Relaxed surfaces of Pt3Te7 (P-3)

Miller indices refer to the conventional cell with roughly a = 10.7 Å, c = 5.1 Å. A slab's termination, or an adsorbate's site, needn't be the most stable one. Unless it was free, the lattice is the bulk crystal's, which may come from another functional.

A (0001) slab (12 Pt and 28 Te atoms), relaxed in RPBE:
40
Lattice="10.6299 0 0 -5.3149 9.2057 0 0 0 22.2801" pbc="T T F"
Te -0.851 2.476 6.822
Te 3.596 7.23 6.822
Te -2.745 8.705 6.822
Te 6.052 0.842 6.996
Te 3.018 3.544 6.996
Te 6.875 4.82 6.996
Te 0 6.137 7.008
Pt 3.774 1.324 8.413
Pt 7.596 2.606 8.413
Pt 0.768 3.945 8.436
Pt 4.575 5.275 8.413
Pt -2.282 6.568 8.436
Pt 1.514 7.898 8.436
Te 8.357 0.43 9.807
Te 1.509 1.754 9.807
Te 5.315 3.069 9.79
Te -1.499 4.331 9.845
Te 2.314 5.742 9.845
Te 6.08 7.022 9.807
Te -0.814 8.339 9.845
Te 6.129 0.867 12.435
Te 3.001 3.464 12.435
Te 6.814 4.875 12.435
Te -0.765 2.183 12.473
Te 0 6.137 12.49
Te 3.806 7.452 12.473
Te -3.042 8.776 12.473
Pt 3.801 1.307 13.844
Pt 7.597 2.638 13.844
Pt 4.547 5.26 13.844
Pt 0.74 3.93 13.867
Pt -2.281 6.6 13.867
Pt 1.541 7.882 13.867
Te 5.315 3.069 15.272
Te -1.56 4.386 15.284
Te 2.297 5.662 15.284
Te -0.737 8.364 15.284
Te 8.06 0.501 15.458
Te 1.719 1.975 15.458
Te 6.166 6.729 15.458

A (0001) slab with O added as an adsorbate (1 O, 12 Pt and 28 Te atoms), relaxed in RPBE with the first 20 atoms held:
41
Lattice="10.6299 0 0 -5.3149 9.2057 0 0 0 22.2801" pbc="T T F"
Te -0.851 2.476 5.572
Te 3.596 7.23 5.572
Te -2.745 8.705 5.572
Te 6.052 0.842 5.746
Te 3.018 3.544 5.746
Te 6.875 4.82 5.746
Te 0 6.137 5.758
Pt 3.774 1.324 7.163
Pt 7.596 2.606 7.163
Pt 0.768 3.945 7.186
Pt 4.575 5.275 7.163
Pt -2.282 6.568 7.186
Pt 1.514 7.898 7.186
Te 5.315 3.069 8.54
Te 8.357 0.43 8.557
Te 1.509 1.754 8.557
Te -1.499 4.331 8.595
Te 2.314 5.742 8.595
Te 6.08 7.022 8.557
Te -0.814 8.339 8.595
Te -0.917 2.252 11.156
Te 2.979 3.469 11.223
Te 6.744 4.95 11.222
Te 6.064 0.882 11.3
Te -0.129 6.168 11.333
Te 3.729 7.485 11.285
Te -3.325 8.855 11.622
Pt 0.668 3.893 12.605
Pt 4.489 5.28 12.635
Pt 3.8 1.341 12.706
Pt 7.55 2.661 12.655
Pt 1.478 7.89 12.707
Pt -2.379 6.63 12.781
Te 1.351 1.554 13.874
Te 5.313 3.135 14.099
Te -1.568 4.383 14.082
Te 2.227 5.627 14.057
Te -0.76 8.385 14.17
Te 7.997 0.511 14.302
Te 6.094 6.559 14.416
O 6.573 0.771 15.502

A (0001) slab with O added as an adsorbate (1 O, 12 Pt and 28 Te atoms), relaxed in RPBE with the first 20 atoms held:
41
Lattice="10.6299 0 0 -5.3149 9.2057 0 0 0 22.2801" pbc="T T F"
Te -0.851 2.476 5.572
Te 3.596 7.23 5.572
Te -2.745 8.705 5.572
Te 6.052 0.842 5.746
Te 3.018 3.544 5.746
Te 6.875 4.82 5.746
Te 0 6.137 5.758
Pt 3.774 1.324 7.163
Pt 7.596 2.606 7.163
Pt 0.768 3.945 7.186
Pt 4.575 5.275 7.163
Pt -2.282 6.568 7.186
Pt 1.514 7.898 7.186
Te 5.315 3.069 8.54
Te 8.357 0.43 8.557
Te 1.509 1.754 8.557
Te -1.499 4.331 8.595
Te 2.314 5.742 8.595
Te 6.08 7.022 8.557
Te -0.814 8.339 8.595
Te -2.946 8.738 11.07
Te 2.929 3.473 11.297
Te 6.786 4.773 11.322
Te 6.163 0.838 11.406
Te 0.033 6.169 11.361
Te -0.729 1.995 11.684
Te 3.947 7.596 11.707
Pt 3.701 1.269 12.631
Pt -2.349 6.608 12.616
Pt 4.511 5.189 12.744
Pt 0.704 3.988 12.779
Pt 7.574 2.571 12.898
Pt 1.543 7.9 12.909
Te 1.292 1.583 13.92
Te 5.945 7.203 13.915
Te -0.884 8.329 14.115
Te 5.177 3.005 14.152
Te -1.613 4.478 14.182
Te 2.278 5.636 14.234
Te 7.784 0.525 14.709
O 9.584 0.194 15.112

A (0001) slab (12 Pt and 28 Te atoms), relaxed in RPBE with the first 20 atoms held:
40
Lattice="10.6299 0 0 -5.3149 9.2057 0 0 0 22.2801" pbc="T T F"
Te -0.851 2.476 5.572
Te 3.596 7.23 5.572
Te -2.745 8.705 5.572
Te 6.052 0.842 5.746
Te 3.018 3.544 5.746
Te 6.875 4.82 5.746
Te 0 6.137 5.758
Pt 3.774 1.324 7.163
Pt 7.596 2.606 7.163
Pt 0.768 3.945 7.186
Pt 4.575 5.275 7.163
Pt -2.282 6.568 7.186
Pt 1.514 7.898 7.186
Te 5.315 3.069 8.54
Te 8.357 0.43 8.557
Te 1.509 1.754 8.557
Te -1.499 4.331 8.595
Te 2.314 5.742 8.595
Te 6.08 7.022 8.557
Te -0.814 8.339 8.595
Te -0.862 2.251 11.09
Te 3.025 3.432 11.218
Te 6.128 0.826 11.253
Te 6.807 4.899 11.272
Te -0.067 6.137 11.344
Te 3.813 7.437 11.32
Te -3.3 8.813 11.613
Pt 7.604 2.62 12.615
Pt 0.706 3.841 12.595
Pt 3.839 1.296 12.673
Pt 4.546 5.232 12.678
Pt 1.526 7.834 12.678
Pt -2.326 6.593 12.808
Te 1.339 1.459 13.823
Te 8.31 0.431 14.09
Te 5.358 3.044 14.079
Te -1.533 4.324 14.077
Te 2.255 5.579 14.062
Te -0.708 8.366 14.149
Te 6.151 6.509 14.461
